Relaxed surfaces of NiCuSb2 (P-3m1)

Miller indices refer to the conventional cell with roughly a = 4.0 Å, c = 5.1 Å. A slab's termination, or an adsorbate's site, needn't be the most stable one. Unless it was free, the lattice is the bulk crystal's, which may come from another functional.

A (10-10) slab (4 Cu, 4 Ni and 8 Sb atoms), relaxed in r2SCAN:
16
Lattice="4.0638 0 0 0 5.1087 0 0 0 27.1844" pbc="T T F"
Sb 0 3.906 7.312
Cu 2.032 2.487 8.397
Ni 2.032 4.972 8.473
Sb 0 1.114 9.348
Sb 2.032 3.893 10.768
Cu 0 2.527 11.84
Ni 0 5.085 11.849
Sb 2.032 1.159 12.96
Sb 0 3.949 14.225
Ni 2.032 0.024 15.335
Cu 2.032 2.581 15.344
Sb 0 1.215 16.416
Sb 2.032 3.994 17.836
Ni 0 0.136 18.711
Cu 0 2.622 18.787
Sb 2.032 1.203 19.873

A (02-21) slab (14 Cu, 14 Ni and 28 Sb atoms), relaxed in r2SCAN:
56
Lattice="8.1277 0 0 -2.0319 10.8065 0 0 0 25.9263" pbc="T T F"
Sb -0.045 9.351 7.406
Sb 4.106 9.355 7.408
Ni 2.022 10.616 8.19
Sb 5.977 1.43 8.329
Ni 6.101 10.77 8.25
Sb 2.144 1.435 8.374
Sb -0.009 4.756 8.822
Sb 4.077 4.669 8.936
Cu 2.019 8.303 8.856
Cu 6.105 8.363 8.888
Cu -0.02 2.194 9.576
Ni 2.023 5.954 9.804
Ni 6.105 5.988 9.803
Sb 4.056 7.422 10.234
Cu 2.037 3.54 10.335
Sb 0.008 7.452 10.299
Cu 6.106 3.589 10.411
Sb 2.017 10.567 10.636
Sb 6.117 10.443 10.693
Ni 6.135 1.191 11.181
Ni 1.997 1.192 11.308
Sb 4.063 2.654 11.906
Cu 4.046 9.52 12.104
Sb 0.011 2.649 12.151
Cu 0.024 9.576 12.182
Sb 2.017 5.632 12.309
Sb 6.108 5.649 12.31
Ni 4.056 7.108 12.948
Ni 0.008 7.137 12.978
Sb 2.047 8.613 13.618
Sb 6.083 8.596 13.616
Cu 4.04 4.669 13.744
Sb 6.085 0.79 13.775
Cu 0.017 4.725 13.823
Sb 2.033 0.785 14.02
Ni 4.099 2.247 14.618
Ni -0.04 2.248 14.746
Sb 6.074 3.802 15.234
Sb 2.047 3.678 15.29
Cu 6.085 10.656 15.515
Sb 4.056 6.793 15.628
Cu 2.027 10.705 15.592
Sb 0.008 6.823 15.692
Ni 2.041 8.291 16.122
Ni 6.086 8.257 16.124
Cu 6.116 1.245 16.351
Cu 6.087 5.882 17.038
Sb -0.013 9.576 16.991
Cu 2.045 5.942 17.07
Sb 4.073 9.489 17.104
Sb 0.118 2.009 17.597
Sb 3.952 2.003 17.552
Ni 6.091 3.475 17.676
Ni 2.042 3.629 17.737
Sb -0.042 4.89 18.518
Sb 4.109 4.894 18.521

A (01-12) slab (7 Cu, 7 Ni and 14 Sb atoms), relaxed in r2SCAN:
28
Lattice="4.0638 0 0 0 8.6973 0 0 0 27.1698" pbc="T T F"
Sb 2.032 1.744 7.107
Ni 0 0.134 7.53
Sb 2.032 7.2 7.504
Cu 2.032 4.521 7.616
Sb 0 4.524 9.213
Cu 0 7.225 9.419
Ni 2.032 2.873 9.521
Sb 0 1.318 9.694
Sb 2.032 7.348 11.204
Ni 0 5.736 11.524
Cu 2.032 1.368 11.563
Sb 2.032 4.106 11.784
Sb 0 1.462 13.343
Cu 0 4.196 13.585
Ni 2.032 8.545 13.585
Sb 0 6.931 13.827
Sb 2.032 4.287 15.385
Ni 0 2.656 15.646
Cu 2.032 7.024 15.606
Sb 2.032 1.044 15.966
Sb 0 7.074 17.476
Ni 2.032 5.52 17.649
Cu 0 1.167 17.75
Sb 0 3.868 17.957
Cu 2.032 3.872 19.554
Ni 0 8.258 19.64
Sb 2.032 1.192 19.666
Sb 2.032 6.648 20.063

A (01-11) slab (10 Cu, 10 Ni and 20 Sb atoms), relaxed in r2SCAN:
40
Lattice="6.5279 0 0 2.5299 7.7239 0 0 0 28.7711" pbc="T T F"
Cu 4.789 6.992 7.872
Sb 7.155 6.231 8.163
Sb 5.791 2.388 8.277
Ni 1.273 3.88 8.823
Ni 2.596 7.704 8.773
Sb 2.169 1.553 8.877
Sb 3.432 5.152 8.867
Cu 4.524 0.667 9.98
Cu 5.77 4.512 10.027
Sb 2.954 7.589 11.22
Sb 1.639 3.74 11.303
Ni 2.537 1.317 11.51
Ni 3.799 5.163 11.508
Sb 5.985 6.602 11.73
Sb 4.711 2.722 11.766
Cu 7.049 1.951 12.967
Cu 8.338 5.84 12.978
Sb 2.904 1.183 14.081
Sb 4.18 5.048 14.085
Ni 5.06 2.612 14.409
Ni 6.325 6.488 14.362
Sb 5.95 0.193 14.69
Sb 7.204 4.052 14.687
Cu 3.047 3.26 15.793
Cu 4.335 7.149 15.804
Sb 5.399 2.498 17.041
Sb 6.673 6.378 17.005
Ni 6.317 0.059 17.261
Ni 7.586 3.937 17.264
Sb 3.217 5.36 17.468
Sb 1.903 1.511 17.551
Cu 5.615 4.588 18.744
Cu 4.331 0.709 18.791
Sb 1.425 3.948 19.904
Ni 3.583 5.22 19.948
Sb 2.688 7.546 19.895
Ni 2.26 1.396 19.998
Sb 5.593 6.712 20.494
Sb 4.23 2.868 20.608
Cu 6.596 2.108 20.899

A (11-21) slab (14 Cu, 14 Ni and 28 Sb atoms), relaxed in r2SCAN:
56
Lattice="7.0388 0 0 0 10.9958 0 0 0 27.4964" pbc="T T F"
Sb 2.302 7.065 7.57
Sb 5.763 1.801 7.758
Ni 3.516 0.831 8.327
Sb 1.152 10.932 8.253
Sb 4.663 5.297 8.395
Ni 7.013 6.332 8.384
Cu 6.901 3.864 9.014
Cu 3.35 9.383 8.956
Cu 1.053 8.508 9.303
Sb 5.587 8.132 9.368
Sb 2.324 2.666 9.468
Ni 7.031 1.536 10.024
Ni 3.361 7.032 10.067
Sb 4.695 0.415 10.414
Sb 1.148 5.794 10.449
Cu 3.602 4.62 10.81
Cu 7.035 10.157 10.879
Sb 5.831 3.323 11.441
Sb 2.33 8.873 11.562
Ni 3.495 2.252 11.847
Ni 6.984 7.754 11.759
Sb 1.176 1.194 12.239
Sb 4.669 6.688 12.254
Cu 7.012 5.394 12.835
Cu 3.498 10.897 12.869
Sb 2.375 4.07 13.348
Sb 5.867 9.559 13.32
Ni 7.028 3.011 13.706
Ni 3.53 8.494 13.79
Sb 1.144 7.436 14.149
Sb 4.691 1.947 14.176
Cu 0.021 0.608 14.628
Cu 3.546 6.111 14.661
Sb 5.889 4.818 15.242
Sb 2.343 10.312 15.257
Ni 0.025 9.253 15.65
Ni 3.574 3.752 15.738
Sb 1.189 2.633 15.935
Sb 4.728 8.183 16.055
Cu 3.524 1.349 16.618
Cu 6.956 6.885 16.687
Sb 2.371 5.711 17.048
Sb 5.863 0.095 17.083
Ni 0.159 4.473 17.429
Ni 3.527 9.969 17.473
Sb 1.196 8.839 18.029
Sb 4.971 3.373 18.128
Cu 2.466 2.998 18.194
Cu 0.17 2.123 18.54
Cu 3.657 7.641 18.482
Ni 3.545 5.173 19.112
Sb 5.896 6.208 19.102
Sb 2.367 0.573 19.243
Ni 0.004 10.674 19.17
Sb 4.795 9.705 19.738
Sb 1.217 4.441 19.926

A (11-20) slab (7 Cu, 7 Ni and 14 Sb atoms), relaxed in r2SCAN:
28
Lattice="5.1087 0 0 0 7.0388 0 0 0 26.4715" pbc="T T F"
Sb 1.039 1.242 7.132
Sb 4.069 5.797 7.132
Ni 0 3.519 7.422
Cu 2.554 3.519 7.393
Cu 2.554 0 8.994
Sb 3.941 2.263 9.206
Sb 1.168 4.776 9.206
Ni 0 0 9.255
Sb 1.178 1.169 11.215
Ni 0 3.519 11.201
Cu 2.554 3.519 11.213
Sb 3.931 5.869 11.215
Ni 0 0 13.236
Cu 2.554 0 13.236
Sb 3.982 2.342 13.236
Sb 1.127 4.696 13.236
Sb 1.178 1.169 15.256
Ni 0 3.519 15.271
Cu 2.554 3.519 15.258
Sb 3.931 5.869 15.256
Ni 0 0 17.216
Sb 3.941 2.263 17.266
Sb 1.168 4.776 17.266
Cu 2.554 0 17.478
Ni 0 3.519 19.05
Cu 2.554 3.519 19.078
Sb 1.039 1.242 19.339
Sb 4.069 5.797 19.339
